Relaxed structures from a DFT study of C at the Σ9 (221)[1-10] symmetric tilt grain boundary in fcc Cu

They can include metastable forms and reference structures, such as a clean host or a free molecule. Learned potentials proposed many of the starting structures, and made any amorphous part.

A slab (CCu159), relaxed in r2SCAN with the first 24 atoms held:
160
Lattice="5.0567 7.5851 0 -5.0567 7.5851 0 0 0 36.21" pbc="T T F"
Cu -3.795 8.882 16.549
Cu -1.267 8.882 16.549
Cu 1.262 8.882 16.549
Cu 3.79 8.882 16.549
Cu -2.531 6.708 17.066
Cu -0.002 6.707 17.066
Cu 2.526 6.708 17.066
Cu -0.002 14.293 17.066
Cu -1.267 4.665 17.564
Cu 1.262 4.665 17.564
Cu -1.267 12.25 17.564
Cu 1.262 12.25 17.564
Cu -0.002 0.872 18.65
Cu -2.531 8.457 18.65
Cu -0.002 8.457 18.65
Cu 2.526 8.457 18.65
Cu -1.267 2.915 19.148
Cu 1.262 2.915 19.148
Cu -1.267 10.5 19.148
Cu 1.262 10.5 19.148
Cu -2.531 5.089 19.665
Cu -0.002 5.089 19.665
Cu 2.526 5.089 19.665
Cu -0.002 12.674 19.665
Cu -2.523 6.701 6.482
Cu 0.005 6.701 6.48
Cu 2.533 6.701 6.481
Cu 0.004 14.286 6.481
Cu -1.259 4.63 6.992
Cu 1.269 4.63 6.991
Cu -1.259 12.215 6.992
Cu 1.269 12.215 6.993
Cu 0.005 2.544 7.545
Cu -2.523 10.129 7.545
Cu 0.005 10.129 7.545
Cu 2.533 10.129 7.546
Cu -3.788 8.055 8.108
Cu -1.259 8.055 8.107
Cu 1.269 8.056 8.108
Cu 3.797 8.055 8.108
Cu -2.523 5.918 8.776
Cu 0.005 5.919 8.774
Cu 2.534 5.918 8.775
Cu 0.005 13.504 8.775
Cu -1.26 3.784 9.338
Cu 1.269 3.784 9.338
Cu -1.26 11.369 9.339
Cu 1.268 11.369 9.339
Cu 0.005 1.676 9.927
Cu -2.523 9.261 9.928
Cu 0.004 9.261 9.928
Cu 2.533 9.261 9.928
Cu -3.789 7.175 10.537
Cu -1.26 7.175 10.537
Cu 1.268 7.175 10.537
Cu 3.796 7.175 10.537
Cu -2.526 5.055 11.122
Cu 0.002 5.055 11.12
Cu 2.531 5.055 11.122
Cu 0.002 12.64 11.122
Cu -1.262 2.941 11.71
Cu 1.266 2.941 11.711
Cu -1.262 10.526 11.712
Cu 1.266 10.525 11.712
Cu 0.002 0.848 12.33
Cu -2.526 8.433 12.33
Cu 0.002 8.433 12.331
Cu 2.53 8.433 12.33
Cu -3.79 6.33 12.912
Cu -1.261 6.33 12.912
Cu 1.266 6.33 12.91
Cu 3.795 6.33 12.912
Cu -2.527 4.203 13.487
Cu 0.001 4.203 13.486
Cu 2.529 4.203 13.487
Cu 0.001 11.789 13.487
Cu -1.263 2.109 14.116
Cu 1.266 2.109 14.116
Cu -1.263 9.694 14.118
Cu 1.266 9.694 14.118
Cu 0.001 0.018 14.722
Cu -2.528 7.603 14.721
Cu 0.001 7.603 14.722
Cu 2.528 7.603 14.721
Cu -1.265 5.471 15.247
Cu 1.263 5.471 15.247
Cu -1.265 13.056 15.247
Cu 1.264 13.056 15.247
Cu -0.001 3.353 15.889
Cu -2.53 10.938 15.891
Cu -0.001 10.938 15.89
Cu 2.528 10.938 15.891
Cu -3.795 7.145 20.328
Cu -1.266 7.141 20.315
Cu 1.263 7.143 20.319
Cu 3.791 7.146 20.328
Cu -0.002 1.674 20.971
Cu -2.531 9.259 20.965
Cu -0.001 9.261 20.965
Cu 2.528 9.262 20.967
Cu -1.265 3.808 21.489
Cu 1.26 3.808 21.489
Cu -1.265 11.396 21.488
Cu 1.264 11.398 21.493
Cu -2.529 5.901 22.099
Cu 0 5.9 22.092
Cu 2.527 5.901 22.096
Cu -0.002 13.491 22.1
Cu -3.791 7.993 22.738
Cu -1.265 7.986 22.716
Cu 1.265 7.99 22.723
Cu 3.79 7.996 22.739
Cu -0.001 2.537 23.308
Cu -2.531 10.122 23.288
Cu 0.002 10.124 23.291
Cu 2.531 10.126 23.302
Cu -1.262 4.644 23.88
Cu 1.262 4.641 23.879
Cu -1.264 12.231 23.88
Cu 1.268 12.238 23.888
Cu -2.534 6.731 24.521
Cu 0 6.723 24.505
Cu 2.53 6.725 24.51
Cu -0.004 14.317 24.519
Cu -1.266 8.84 25.057
Cu 1.267 8.842 25.075
Cu -3.792 8.851 25.104
Cu 3.789 8.851 25.104
Cu 0.021 10.983 25.645
Cu -0.005 3.387 25.677
Cu -2.53 10.965 25.652
Cu 2.536 10.98 25.673
Cu 1.279 5.443 26.297
Cu -1.278 5.47 26.295
Cu -1.259 13.032 26.313
Cu 1.249 13.056 26.333
Cu 0.014 7.549 26.859
Cu -5.051 7.591 26.884
Cu -2.52 7.609 26.902
Cu 2.536 7.566 26.874
Cu -1.223 9.727 27.337
Cu -1.267 2.134 27.445
Cu 1.259 2.153 27.448
Cu 1.297 9.704 27.398
Cu -2.553 4.274 28.138
Cu -0.025 4.276 28.104
Cu 2.548 4.194 28.159
Cu -0.042 11.809 28.204
Cu 1.306 6.282 28.669
Cu -3.759 6.396 28.683
Cu -1.265 6.354 28.677
Cu 3.825 6.355 28.653
Cu 0.062 0.871 29.228
Cu 0.086 8.333 29.199
Cu 2.577 8.396 29.224
Cu -2.355 8.719 29.234
C -0.635 10.126 29.158
Cu -1.322 2.909 29.749
Cu 1.138 2.985 29.765
Cu 1.227 10.433 29.759

A slab (CCu160), relaxed in r2SCAN with the first 24 atoms held:
161
Lattice="5.0567 7.5851 0 -5.0567 7.5851 0 0 0 36.21" pbc="T T F"
Cu -3.795 8.882 16.549
Cu -1.267 8.882 16.549
Cu 1.262 8.882 16.549
Cu 3.79 8.882 16.549
Cu -2.531 6.708 17.066
Cu -0.002 6.707 17.066
Cu 2.526 6.708 17.066
Cu -0.002 14.293 17.066
Cu -1.267 4.665 17.564
Cu 1.262 4.665 17.564
Cu -1.267 12.25 17.564
Cu 1.262 12.25 17.564
Cu -0.002 0.872 18.65
Cu -2.531 8.457 18.65
Cu -0.002 8.457 18.65
Cu 2.526 8.457 18.65
Cu -1.267 2.915 19.148
Cu 1.262 2.915 19.148
Cu -1.267 10.5 19.148
Cu 1.262 10.5 19.148
Cu -2.531 5.089 19.665
Cu -0.002 5.089 19.665
Cu 2.526 5.089 19.665
Cu -0.002 12.674 19.665
Cu -2.526 6.7 6.481
Cu 0.003 6.7 6.48
Cu 2.531 6.701 6.482
Cu 0.003 14.286 6.48
Cu -1.261 4.63 6.991
Cu 1.267 4.63 6.992
Cu -1.261 12.215 6.992
Cu 1.267 12.215 6.991
Cu 0.003 2.544 7.545
Cu -2.526 10.129 7.545
Cu 0.003 10.129 7.545
Cu 2.531 10.129 7.545
Cu -3.79 8.055 8.107
Cu -1.261 8.055 8.107
Cu 1.267 8.055 8.107
Cu 3.796 8.055 8.107
Cu -2.525 5.918 8.775
Cu 0.003 5.918 8.774
Cu 2.532 5.918 8.776
Cu 0.003 13.504 8.774
Cu -1.262 3.784 9.338
Cu 1.267 3.784 9.339
Cu -1.262 11.369 9.339
Cu 1.267 11.369 9.338
Cu 0.003 1.676 9.928
Cu -2.526 9.261 9.927
Cu 0.003 9.261 9.928
Cu 2.531 9.261 9.927
Cu -3.791 7.175 10.537
Cu -1.262 7.175 10.537
Cu 1.266 7.175 10.537
Cu 3.795 7.175 10.537
Cu -2.527 5.055 11.122
Cu 0.001 5.055 11.121
Cu 2.529 5.055 11.122
Cu 0.001 12.64 11.121
Cu -1.264 2.941 11.711
Cu 1.265 2.941 11.711
Cu -1.264 10.526 11.711
Cu 1.265 10.526 11.711
Cu 0 0.848 12.332
Cu -2.528 8.433 12.33
Cu 0 8.433 12.33
Cu 2.529 8.433 12.33
Cu -3.792 6.33 12.911
Cu -1.263 6.33 12.911
Cu 1.265 6.33 12.912
Cu 3.794 6.33 12.912
Cu -2.529 4.203 13.487
Cu 0 4.204 13.486
Cu 2.528 4.203 13.488
Cu 0 11.788 13.486
Cu -1.265 2.109 14.118
Cu 1.265 2.109 14.118
Cu -1.264 9.694 14.117
Cu 1.264 9.694 14.117
Cu 0 0.018 14.722
Cu -2.529 7.603 14.721
Cu -0.001 7.603 14.722
Cu 2.528 7.603 14.721
Cu -1.266 5.471 15.247
Cu 1.263 5.471 15.247
Cu -1.266 13.056 15.247
Cu 1.262 13.056 15.247
Cu -0.002 3.353 15.889
Cu -2.529 10.938 15.891
Cu -0.001 10.938 15.89
Cu 2.526 10.938 15.891
Cu -3.795 7.144 20.32
Cu -1.267 7.144 20.325
Cu 1.262 7.144 20.325
Cu 3.79 7.143 20.319
Cu -0.002 1.677 20.966
Cu -2.53 9.261 20.965
Cu -0.002 9.26 20.97
Cu 2.526 9.261 20.965
Cu -1.267 3.809 21.492
Cu 1.262 3.809 21.492
Cu -1.265 11.392 21.49
Cu 1.259 11.392 21.49
Cu -2.533 5.9 22.095
Cu -0.003 5.904 22.096
Cu 2.528 5.9 22.096
Cu -0.003 13.488 22.095
Cu -3.794 7.995 22.723
Cu -1.269 7.996 22.73
Cu 1.265 7.996 22.731
Cu 3.79 7.995 22.722
Cu -0.002 2.533 23.302
Cu -2.529 10.12 23.301
Cu -0.001 10.119 23.311
Cu 2.525 10.12 23.3
Cu -1.27 4.642 23.883
Cu 1.264 4.642 23.882
Cu -1.264 12.222 23.878
Cu 1.26 12.223 23.878
Cu -2.529 6.734 24.5
Cu -0.002 6.734 24.503
Cu 2.525 6.733 24.5
Cu -0.002 14.321 24.499
Cu -3.793 8.842 25.093
Cu -1.268 8.841 25.102
Cu 1.263 8.841 25.102
Cu 3.788 8.842 25.094
Cu -0.002 3.386 25.656
Cu -2.529 10.959 25.676
Cu -0.002 10.963 25.678
Cu 2.525 10.959 25.676
Cu -1.266 5.468 26.286
Cu 1.263 5.468 26.286
Cu -1.27 13.052 26.268
Cu 1.268 13.053 26.267
Cu -2.537 7.577 26.887
Cu -0.002 7.567 26.883
Cu 2.532 7.577 26.888
Cu -0.002 15.131 26.88
Cu -1.27 2.12 27.443
Cu 1.267 2.121 27.442
Cu -1.264 9.7 27.444
Cu 1.263 9.701 27.444
Cu -2.568 4.268 28.096
Cu -0.001 4.312 28.135
Cu 2.566 4.268 28.095
Cu -0.001 11.85 28.075
Cu -3.788 6.311 28.686
Cu -1.278 6.341 28.667
Cu 1.275 6.341 28.668
Cu 3.786 6.309 28.686
C 0 2.567 28.954
Cu -0.001 8.401 29.231
Cu -0.002 0.71 29.288
Cu -2.488 8.406 29.258
Cu 2.486 8.405 29.259
Cu -1.189 10.499 29.744
Cu 1.188 10.496 29.743
Cu -1.524 3.001 29.911
Cu 1.523 3.003 29.91
